Relaxed structures: Fr2KAlCl6

In Fr2KAlCl6, every Al atom was replaced by Sc, Ga or In. Each began in the structure of Fr2KAlCl6, and the atoms and the lattice relaxed within its symmetry.

Fr2KAlCl6 (Fm-3m), relaxed in PBEsol (VASP):
{"group": "Fm-3m", "cell": {"a": 10.606}, "sites": [["Al", "4b", 0, 0, 0.5], ["Cl", "24e", 0, 0, 0.2804], ["Fr", "8c", 0.25, 0.25, 0.25], ["K", "4a", 0, 0, 0]]}

Fr2KAlCl6 (Fm-3m), relaxed in SCAN (VASP):
{"group": "Fm-3m", "cell": {"a": 10.655}, "sites": [["Al", "4b", 0, 0, 0.5], ["Cl", "24e", 0, 0, 0.2812], ["Fr", "8c", 0.25, 0.25, 0.25], ["K", "4a", 0, 0, 0]]}

Fr2KScCl6 (Fm-3m), relaxed in PBEsol (VASP):
{"group": "Fm-3m", "cell": {"a": 10.859}, "sites": [["Cl", "24e", 0, 0, 0.2725], ["Fr", "8c", 0.25, 0.25, 0.25], ["K", "4a", 0, 0, 0], ["Sc", "4b", 0, 0, 0.5]]}

Fr2KScCl6 (Fm-3m), relaxed in r2SCAN (VASP):
{"group": "Fm-3m", "cell": {"a": 10.961}, "sites": [["Cl", "24e", 0, 0, 0.2726], ["Fr", "8c", 0.25, 0.25, 0.25], ["K", "4a", 0, 0, 0], ["Sc", "4b", 0, 0, 0.5]]}

Fr2KScCl6 (Fm-3m), relaxed in SCAN (VASP):
{"group": "Fm-3m", "cell": {"a": 10.909}, "sites": [["Cl", "24e", 0, 0, 0.272], ["Fr", "8c", 0.25, 0.25, 0.25], ["K", "4a", 0, 0, 0], ["Sc", "4b", 0, 0, 0.5]]}

Fr2KGaCl6 (Fm-3m), relaxed in PBEsol (VASP):
{"group": "Fm-3m", "cell": {"a": 10.676}, "sites": [["Cl", "24e", 0, 0, 0.2781], ["Fr", "8c", 0.25, 0.25, 0.25], ["Ga", "4b", 0, 0, 0.5], ["K", "4a", 0, 0, 0]]}

Fr2KGaCl6 (Fm-3m), relaxed in r2SCAN (VASP):
{"group": "Fm-3m", "cell": {"a": 10.762}, "sites": [["Cl", "24e", 0, 0, 0.2789], ["Fr", "8c", 0.25, 0.25, 0.25], ["Ga", "4b", 0, 0, 0.5], ["K", "4a", 0, 0, 0]]}

Fr2KGaCl6 (Fm-3m), relaxed in SCAN (VASP):
{"group": "Fm-3m", "cell": {"a": 10.719}, "sites": [["Cl", "24e", 0, 0, 0.2785], ["Fr", "8c", 0.25, 0.25, 0.25], ["Ga", "4b", 0, 0, 0.5], ["K", "4a", 0, 0, 0]]}

Fr2KInCl6 (Fm-3m), relaxed in PBEsol (VASP):
{"group": "Fm-3m", "cell": {"a": 10.928}, "sites": [["Cl", "24e", 0, 0, 0.2701], ["Fr", "8c", 0.25, 0.25, 0.25], ["In", "4b", 0, 0, 0.5], ["K", "4a", 0, 0, 0]]}

Fr2KInCl6 (Fm-3m), relaxed in r2SCAN (VASP):
{"group": "Fm-3m", "cell": {"a": 11.014}, "sites": [["Cl", "24e", 0, 0, 0.2708], ["Fr", "8c", 0.25, 0.25, 0.25], ["In", "4b", 0, 0, 0.5], ["K", "4a", 0, 0, 0]]}

Fr2KInCl6 (Fm-3m), relaxed in SCAN (VASP):
{"group": "Fm-3m", "cell": {"a": 10.959}, "sites": [["Cl", "24e", 0, 0, 0.2701], ["Fr", "8c", 0.25, 0.25, 0.25], ["In", "4b", 0, 0, 0.5], ["K", "4a", 0, 0, 0]]}

Fr2KScCl6 (Fm-3m), held on the lattice of Fr2KAlCl6, relaxed in HSE06 (VASP):
{"group": "Fm-3m", "cell": {"a": 10.787}, "sites": [["Cl", "24e", 0, 0, 0.2712], ["Fr", "8c", 0.25, 0.25, 0.25], ["K", "4a", 0, 0, 0], ["Sc", "4b", 0, 0, 0.5]]}

Fr2KScCl6 (Fm-3m), held on the lattice of Fr2KAlCl6, relaxed in PBEsol (VASP):
{"group": "Fm-3m", "cell": {"a": 10.606}, "sites": [["Cl", "24e", 0, 0, 0.2695], ["Fr", "8c", 0.25, 0.25, 0.25], ["K", "4a", 0, 0, 0], ["Sc", "4b", 0, 0, 0.5]]}

Fr2KScCl6 (Fm-3m), held on the lattice of Fr2KAlCl6, relaxed in r2SCAN (VASP):
{"group": "Fm-3m", "cell": {"a": 10.698}, "sites": [["Cl", "24e", 0, 0, 0.2696], ["Fr", "8c", 0.25, 0.25, 0.25], ["K", "4a", 0, 0, 0], ["Sc", "4b", 0, 0, 0.5]]}

Fr2KScCl6 (Fm-3m), held on the lattice of Fr2KAlCl6, relaxed in SCAN (VASP):
{"group": "Fm-3m", "cell": {"a": 10.656}, "sites": [["Cl", "24e", 0, 0, 0.2693], ["Fr", "8c", 0.25, 0.25, 0.25], ["K", "4a", 0, 0, 0], ["Sc", "4b", 0, 0, 0.5]]}
